Relaxed surfaces of NiB (Cmcm)

Miller indices refer to the conventional cell with roughly a = 2.9 Å, b = 7.3 Å, c = 3.0 Å. A slab's termination, or an adsorbate's site, needn't be the most stable one. Unless it was free, the lattice is the bulk crystal's, which may come from another functional.

A (010) slab (4 B and 4 Ni atoms), relaxed in r2SCAN:
8
Lattice="2.9172 0 0 0 2.9639 0 0 0 19.7779" pbc="T T F"
Ni 0 0.741 7.119
B 1.459 2.223 7.515
B 1.459 0.741 8.541
Ni 0 2.223 9.16
Ni 1.459 0.741 10.618
B 0 2.223 11.237
B 0 0.741 12.263
Ni 1.459 2.223 12.659

A (010) slab with H added as an adsorbate (16 B, 1 H and 16 Ni atoms), relaxed in r2SCAN with the first 16 atoms held:
33
Lattice="0 5.9278 0 -5.8343 -2.9639 0 0 0 19.7779" pbc="T T F"
Ni -2.917 0.741 5.869
Ni 0 0.741 5.869
Ni -2.917 3.705 5.869
Ni 0 3.705 5.869
B -4.376 -0.741 6.265
B -1.459 -0.741 6.265
B -4.376 2.223 6.265
B -1.459 2.223 6.265
B -4.376 -2.223 7.291
B -4.376 0.741 7.291
B -1.459 0.741 7.291
B -1.459 3.705 7.291
Ni -2.917 -0.741 7.91
Ni -2.917 2.223 7.91
Ni 0 2.223 7.91
Ni 0 5.187 7.91
Ni -4.382 0.741 9.345
Ni -1.461 0.741 9.378
Ni -4.373 3.705 9.386
Ni -1.458 3.705 9.354
B -2.912 -0.746 9.962
B -2.912 2.227 9.962
B -0.012 2.217 10.017
B -0.012 5.193 10.017
B -2.92 0.741 10.979
B -0.024 0.741 11.018
B -2.922 3.705 11.027
B -0.005 3.705 10.975
Ni -1.528 -0.776 11.45
Ni -4.318 -0.694 11.413
Ni -4.318 2.176 11.413
Ni -1.528 2.258 11.45
H -0.465 0.741 12.231

A (010) slab with H added as an adsorbate (16 B, 1 H and 16 Ni atoms), relaxed in r2SCAN with the first 16 atoms held:
33
Lattice="0 5.9278 0 -5.8343 -2.9639 0 0 0 19.7779" pbc="T T F"
Ni -2.917 0.741 5.869
Ni 0 0.741 5.869
Ni -2.917 3.705 5.869
Ni 0 3.705 5.869
B -4.376 -0.741 6.265
B -1.459 -0.741 6.265
B -4.376 2.223 6.265
B -1.459 2.223 6.265
B -4.376 -2.223 7.291
B -4.376 0.741 7.291
B -1.459 0.741 7.291
B -1.459 3.705 7.291
Ni -2.917 -0.741 7.91
Ni -2.917 2.223 7.91
Ni 0 2.223 7.91
Ni 0 5.187 7.91
Ni -4.361 -2.209 9.376
Ni -4.361 0.727 9.376
Ni -1.473 0.755 9.376
Ni -1.473 3.691 9.376
B 0 2.223 9.917
B -2.945 -0.741 10.04
B -2.89 2.223 10.04
B 0 5.187 9.964
B -2.917 0.741 11.018
B 0 0.726 10.953
B -2.917 3.705 11.018
B 0 3.719 10.953
Ni -4.391 2.223 11.4
Ni -1.443 5.187 11.4
Ni -4.513 -0.741 11.493
Ni -1.321 2.223 11.493
H 0 2.223 12.526

A (010) slab with CO added as an adsorbate (16 B, 1 C, 16 Ni and 1 O atoms), relaxed in r2SCAN with the first 16 atoms held:
34
Lattice="0 5.9278 0 -5.8343 -2.9639 0 0 0 19.7779" pbc="T T F"
Ni -2.917 0.741 5.869
Ni 0 0.741 5.869
Ni -2.917 3.705 5.869
Ni 0 3.705 5.869
B -4.376 -0.741 6.265
B -1.459 -0.741 6.265
B -4.376 2.223 6.265
B -1.459 2.223 6.265
B -4.376 -2.223 7.291
B -4.376 0.741 7.291
B -1.459 0.741 7.291
B -1.459 3.705 7.291
Ni -2.917 -0.741 7.91
Ni -2.917 2.223 7.91
Ni 0 2.223 7.91
Ni 0 5.187 7.91
Ni -4.375 0.74 9.358
Ni -1.458 0.696 9.394
Ni -4.375 3.703 9.358
Ni -1.458 3.747 9.394
B -2.92 -0.743 10.016
B -5.829 2.221 10.016
B -2.903 2.22 9.954
B -0.012 2.22 9.954
B -5.828 -2.223 10.99
B -5.827 0.736 10.989
B -2.921 0.741 10.989
B -2.922 3.7 10.988
Ni -4.435 -0.743 11.387
Ni -4.314 2.22 11.387
Ni -1.457 2.22 11.363
Ni -1.457 5.182 11.599
C -1.459 5.147 13.395
O -1.46 5.108 14.532

A (010) slab with CO added as an adsorbate (16 B, 1 C, 16 Ni and 1 O atoms), relaxed in r2SCAN with the first 16 atoms held:
34
Lattice="0 5.9278 0 -5.8343 -2.9639 0 0 0 19.7779" pbc="T T F"
Ni -2.917 0.741 5.869
Ni 0 0.741 5.869
Ni -2.917 3.705 5.869
Ni 0 3.705 5.869
B -4.376 -0.741 6.265
B -1.459 -0.741 6.265
B -4.376 2.223 6.265
B -1.459 2.223 6.265
B -4.376 -2.223 7.291
B -4.376 0.741 7.291
B -1.459 0.741 7.291
B -1.459 3.705 7.291
Ni -2.917 -0.741 7.91
Ni -2.917 2.223 7.91
Ni 0 2.223 7.91
Ni 0 5.187 7.91
Ni -1.453 3.705 9.344
Ni -4.389 -2.223 9.392
Ni -4.378 0.741 9.355
Ni -1.439 0.741 9.389
B -2.927 -0.739 9.957
B -5.834 2.232 10.021
B -2.927 2.221 9.957
B 0 2.214 10.021
B -2.907 0.741 11.001
B -2.904 3.705 10.968
B -0.009 3.705 10.956
B -5.81 -2.223 11.118
Ni -4.327 2.16 11.45
Ni -1.53 2.265 11.418
Ni -1.53 5.145 11.418
Ni -4.327 -0.678 11.45
C -5.347 -2.222 12.582
O -5.261 -2.223 13.757

A (010) slab (16 B and 16 Ni atoms), relaxed in HSE06+D4 with the first 16 atoms held:
32
Lattice="0 5.9278 0 -5.8343 -2.9639 0 0 0 19.7779" pbc="T T F"
Ni -2.917 0.741 5.869
Ni 0 0.741 5.869
Ni -2.917 3.705 5.869
Ni 0 3.705 5.869
B -4.376 -0.741 6.265
B -1.459 -0.741 6.265
B -4.376 2.223 6.265
B -1.459 2.223 6.265
B -4.376 -2.223 7.291
B -4.376 0.741 7.291
B -1.459 0.741 7.291
B -1.459 3.705 7.291
Ni -2.917 -0.741 7.91
Ni -2.917 2.223 7.91
Ni 0 2.223 7.91
Ni 0 5.187 7.91
Ni -4.376 -2.223 9.326
Ni -4.376 0.741 9.326
Ni -1.459 0.741 9.326
Ni -1.459 3.705 9.326
B -2.917 -0.741 9.95
B -2.917 2.223 9.95
B 0 2.223 9.95
B 0 5.187 9.95
B -2.917 0.741 10.923
B 0 0.741 10.923
B -2.917 3.705 10.923
B 0 3.705 10.923
Ni -4.376 -0.741 11.341
Ni -1.459 -0.741 11.341
Ni -4.376 2.223 11.341
Ni -1.459 2.223 11.341

A (010) slab with H added as an adsorbate (16 B, 1 H and 16 Ni atoms), relaxed in HSE06+D4 with the first 16 atoms held:
33
Lattice="0 5.9278 0 -5.8343 -2.9639 0 0 0 19.7779" pbc="T T F"
Ni -2.917 0.741 5.869
Ni 0 0.741 5.869
Ni -2.917 3.705 5.869
Ni 0 3.705 5.869
B -4.376 -0.741 6.265
B -1.459 -0.741 6.265
B -4.376 2.223 6.265
B -1.459 2.223 6.265
B -4.376 -2.223 7.291
B -4.376 0.741 7.291
B -1.459 0.741 7.291
B -1.459 3.705 7.291
Ni -2.917 -0.741 7.91
Ni -2.917 2.223 7.91
Ni 0 2.223 7.91
Ni 0 5.187 7.91
Ni -4.373 0.741 9.308
Ni -1.466 0.741 9.33
Ni -4.368 3.705 9.342
Ni -1.466 3.705 9.314
B -2.913 -0.742 9.935
B -2.913 2.224 9.935
B -0.006 2.216 9.965
B -0.006 5.193 9.965
B -5.833 0.741 10.875
B -2.919 0.741 10.921
B -0.024 0.741 10.934
B -2.905 3.705 10.945
Ni -1.51 -0.754 11.388
Ni -4.325 -0.716 11.361
Ni -4.325 2.198 11.361
Ni -1.51 2.236 11.388
H -0.387 0.741 12.17

A (010) slab with CO added as an adsorbate (16 B, 1 C, 16 Ni and 1 O atoms), relaxed in HSE06+D4 with the first 16 atoms held:
34
Lattice="0 5.9278 0 -5.8343 -2.9639 0 0 0 19.7779" pbc="T T F"
Ni -2.917 0.741 5.869
Ni 0 0.741 5.869
Ni -2.917 3.705 5.869
Ni 0 3.705 5.869
B -4.376 -0.741 6.265
B -1.459 -0.741 6.265
B -4.376 2.223 6.265
B -1.459 2.223 6.265
B -4.376 -2.223 7.291
B -4.376 0.741 7.291
B -1.459 0.741 7.291
B -1.459 3.705 7.291
Ni -2.917 -0.741 7.91
Ni -2.917 2.223 7.91
Ni 0 2.223 7.91
Ni 0 5.187 7.91
Ni -4.376 -2.223 9.321
Ni -4.376 0.741 9.321
Ni -1.458 0.694 9.356
Ni -1.458 3.751 9.356
B -2.908 2.223 9.929
B -0.008 2.223 9.929
B -2.923 -0.741 9.974
B -5.828 2.223 9.974
B -5.831 -2.218 10.908
B -5.831 0.736 10.908
B -2.919 0.746 10.908
B -2.92 3.7 10.907
Ni -4.426 -0.741 11.336
Ni -4.324 2.223 11.336
Ni -1.458 2.222 11.311
Ni -1.458 5.186 11.521
C -1.459 5.18 13.314
O -1.46 5.174 14.444
